Relaxed surfaces of AlIn3P4 (I-42m)

Miller indices refer to the conventional cell with roughly a = 5.8 Å, c = 11.6 Å. A slab's termination, or an adsorbate's site, needn't be the most stable one. Unless it was free, the lattice is the bulk crystal's, which may come from another functional.

A (110) slab (3 Al, 9 In and 12 P atoms), relaxed in r2SCAN+rVV10 with the first 8 atoms held:
24
Lattice="7.069 0 0 -2.3484 6.6675 0 0 0 24.6622" pbc="T T F"
Al 0 0 11.255
P -0.008 2.373 11.255
In 2.36 3.334 11.255
P 2.479 5.887 11.255
P -1.223 5.871 13.187
In 3.534 0 13.297
In -1.174 3.334 13.297
P 3.485 2.537 13.407
P 0.014 2.64 6.938
P 2.236 5.777 6.938
In 6.765 0.215 7.567
Al 2.045 3.557 7.617
P 3.511 2.519 9.108
In -1.135 3.317 9.13
In 1.215 6.636 9.13
P -1.191 5.848 9.352
P 0.14 2.536 15.344
P 2.375 5.693 15.344
Al 2.394 3.31 15.406
In -2.325 6.651 15.394
In 3.209 0.201 16.965
In 5.597 3.574 16.965
P 3.337 2.642 17.467
P -1.346 5.958 17.67

A (102) slab (5 Al, 15 In and 20 P atoms), relaxed in r2SCAN+rVV10:
40
Lattice="5.7767 0 0 0 16.3286 0 0 0 22.7052" pbc="T T F"
P 1.392 4.111 6.95
P 1.423 8.311 7.06
P 1.489 12.123 7.062
P 1.241 16.305 7.164
In 2.594 2.027 7.676
In 2.603 6.186 7.652
Al 2.584 10.201 7.743
In 2.602 14.271 7.691
In 0.149 4.092 9.204
P 4.367 10.215 9.242
In 0.127 12.244 9.229
Al 0.123 16.321 9.247
P 4.543 1.947 9.286
In 0.126 8.174 9.27
P 4.524 14.382 9.306
P 4.393 6.12 9.418
P 1.437 0.012 11.254
In 2.996 2.042 11.319
P 1.611 4.185 11.324
Al 3.008 6.121 11.353
P 1.611 8.056 11.381
In 2.996 10.2 11.387
In 2.983 14.285 11.353
P 1.437 12.229 11.452
P 4.393 6.122 13.288
In 0.126 4.067 13.435
P 4.543 10.294 13.419
P 4.524 14.187 13.399
P 4.367 2.026 13.463
In 0.149 8.149 13.501
Al 0.123 12.249 13.458
In 0.127 16.325 13.476
Al 2.584 2.041 14.962
In 2.594 10.215 15.029
In 2.602 14.298 15.014
In 2.603 6.055 15.053
P 1.241 12.265 15.542
P 1.489 0.118 15.643
P 1.423 3.93 15.645
P 1.392 8.131 15.756

A (101) slab (6 Al, 18 In and 24 P atoms), relaxed in r2SCAN+rVV10 with the first 22 atoms held:
48
Lattice="5.7767 0 0 0 12.904 0 0 0 29.8365" pbc="T T F"
In 0 2.573 11.591
In 2.888 9.025 11.591
P 4.254 0.659 12.336
P 1.366 7.111 12.336
In 2.888 5.152 12.883
In 0 11.604 12.883
P 1.522 3.124 13.57
P 4.411 9.576 13.57
Al 2.888 1.28 14.174
Al 0 7.732 14.174
P 4.411 5.888 14.779
P 1.522 12.34 14.779
In 0 3.859 15.466
In 2.888 10.311 15.466
P 4.254 1.901 16.013
P 1.366 8.353 16.013
In 2.888 6.439 16.757
In 0 12.891 16.757
P 1.366 4.525 17.501
P 4.254 10.977 17.501
In 2.888 2.566 18.048
In 0 9.018 18.048
In 0.354 0.27 7.023
P 2.085 10.448 7.475
P 1.441 5.771 8.159
In 2.586 8.036 8.212
P 3.867 11.677 8.241
Al 0.045 10.4 9.072
P 1.346 2.011 9.435
Al 2.481 4.058 9.359
P 4.581 8.461 9.668
In 0.061 6.37 10.243
In 2.867 0.082 10.257
P 4.251 4.474 10.828
P 1.368 11.01 10.919
P 4.369 6.979 18.642
P 1.529 0.528 18.776
Al 5.683 5.171 19.303
Al 2.964 11.611 19.423
P 1.727 9.662 19.896
P 4.263 3.358 20.089
In 5.492 1.118 20.473
In 3 7.533 20.701
P 0.891 6.161 21.287
In 5.512 9.91 21.407
P 4.154 12.085 21.439
In 1.799 3.449 21.638
P 5.128 7.493 22.295

A (001) slab (3 Al, 9 In and 12 P atoms), relaxed in r2SCAN+rVV10:
24
Lattice="5.7767 0 0 0 5.7767 0 0 0 31.6481" pbc="T T F"
In 0 2.888 8.279
P 4.195 1.135 8.576
P 1.582 4.642 8.576
Al 0 0 10.021
In 2.888 2.888 10.051
P 1.352 1.368 11.434
P 4.425 4.409 11.434
In 2.888 0 12.929
In 0 2.888 12.95
P 4.251 1.519 14.446
P 1.525 4.258 14.446
In 0 0 15.824
Al 2.888 2.888 15.824
P 1.525 1.519 17.202
P 4.251 4.258 17.202
In 2.888 0 18.719
In 0 2.888 18.698
P 4.425 1.368 20.214
P 1.352 4.409 20.214
Al 0 0 21.627
In 2.888 2.888 21.597
P 1.582 1.135 23.072
P 4.195 4.642 23.072
In 0 2.888 23.369

A (110) slab (5 Al, 15 In and 20 P atoms), relaxed in r2SCAN+rVV10 with the first 16 atoms held:
40
Lattice="7.069 0 0 -2.3484 6.6675 0 0 0 32.8317" pbc="T T F"
P -1.223 5.871 13.187
In 3.534 0 13.297
In -1.174 3.334 13.297
P 3.485 2.537 13.407
In 0 0 15.339
P 0.119 2.553 15.339
Al 2.36 3.334 15.339
P 2.352 5.707 15.339
P 3.485 2.537 17.271
In 3.534 0 17.382
In -1.174 3.334 17.382
P -1.223 5.871 17.492
Al 0 0 19.424
P -0.008 2.373 19.424
In 2.36 3.334 19.424
P 2.479 5.887 19.424
P -0.001 2.649 6.925
P 2.222 5.788 6.925
In 6.744 0.23 7.577
Al 2.025 3.572 7.618
P 3.487 2.536 9.115
In -1.162 3.339 9.105
In 1.186 6.655 9.105
P -1.214 5.864 9.364
P -0.033 2.389 11.223
P 2.457 5.905 11.223
Al 7.055 0.01 11.284
In 2.346 3.344 11.278
In 3.525 0.011 21.446
In 5.881 3.339 21.446
P -1.242 5.884 21.373
P 3.461 2.555 21.599
P 0.117 2.552 23.508
P 2.353 5.709 23.508
In 7.067 0.001 23.577
Al 2.368 3.328 23.593
In 3.187 0.218 25.128
In 5.574 3.59 25.128
P 3.319 2.655 25.647
P -1.363 5.97 25.844

A (102) slab (8 Al, 24 In and 32 P atoms), relaxed in r2SCAN+rVV10 with the first 30 atoms held:
64
Lattice="5.7767 0 0 0 16.3286 0 0 0 28.8284" pbc="T T F"
P 1.522 4.18 11.343
In 2.888 2.038 11.353
Al 2.888 6.121 11.353
P 1.522 8.061 11.362
In 2.888 10.203 11.353
In 2.888 14.285 11.353
P 1.366 12.234 11.453
P 4.254 6.128 13.293
In 0 4.077 13.394
In 0 8.159 13.394
P 4.411 10.301 13.384
Al 0 12.241 13.394
P 4.411 14.182 13.403
In 0 16.323 13.394
P 4.254 2.026 13.494
P 1.366 12.249 15.334
P 1.522 0.093 15.425
Al 2.888 2.033 15.435
P 1.522 3.974 15.445
In 2.888 6.115 15.435
In 2.888 10.198 15.435
In 2.888 14.28 15.435
P 1.366 8.147 15.535
P 4.254 2.041 17.375
In 0 4.072 17.476
P 4.411 6.213 17.466
Al 0 8.154 17.476
P 4.411 10.095 17.486
In 0 12.236 17.476
In 0 16.318 17.476
P 1.285 4.108 6.968
P 1.337 8.304 7.05
P 1.395 12.127 7.062
P 1.151 16.31 7.158
In 2.499 2.031 7.692
In 2.511 6.179 7.656
Al 2.493 10.2 7.728
In 2.511 14.275 7.688
In 0.051 4.088 9.224
P 4.278 10.217 9.221
In 0.039 12.247 9.234
Al 0.02 16.325 9.232
P 4.44 1.948 9.313
In 0.028 8.171 9.254
P 4.431 14.382 9.305
P 4.293 6.117 9.429
P 1.35 0.007 11.228
P 4.238 14.267 17.6
P 1.405 8.157 19.399
P 1.551 12.327 19.515
P 1.543 16.221 19.524
In 2.928 2.028 19.595
P 1.39 4.058 19.607
In 2.916 6.104 19.574
In 2.939 10.187 19.604
Al 2.908 14.278 19.596
In 5.399 0 21.14
Al 5.381 4.075 21.101
In 5.388 12.244 21.136
In 5.4 8.095 21.172
P 4.039 14.293 21.67
P 4.283 2.148 21.766
P 4.225 5.971 21.778
P 4.173 10.167 21.861
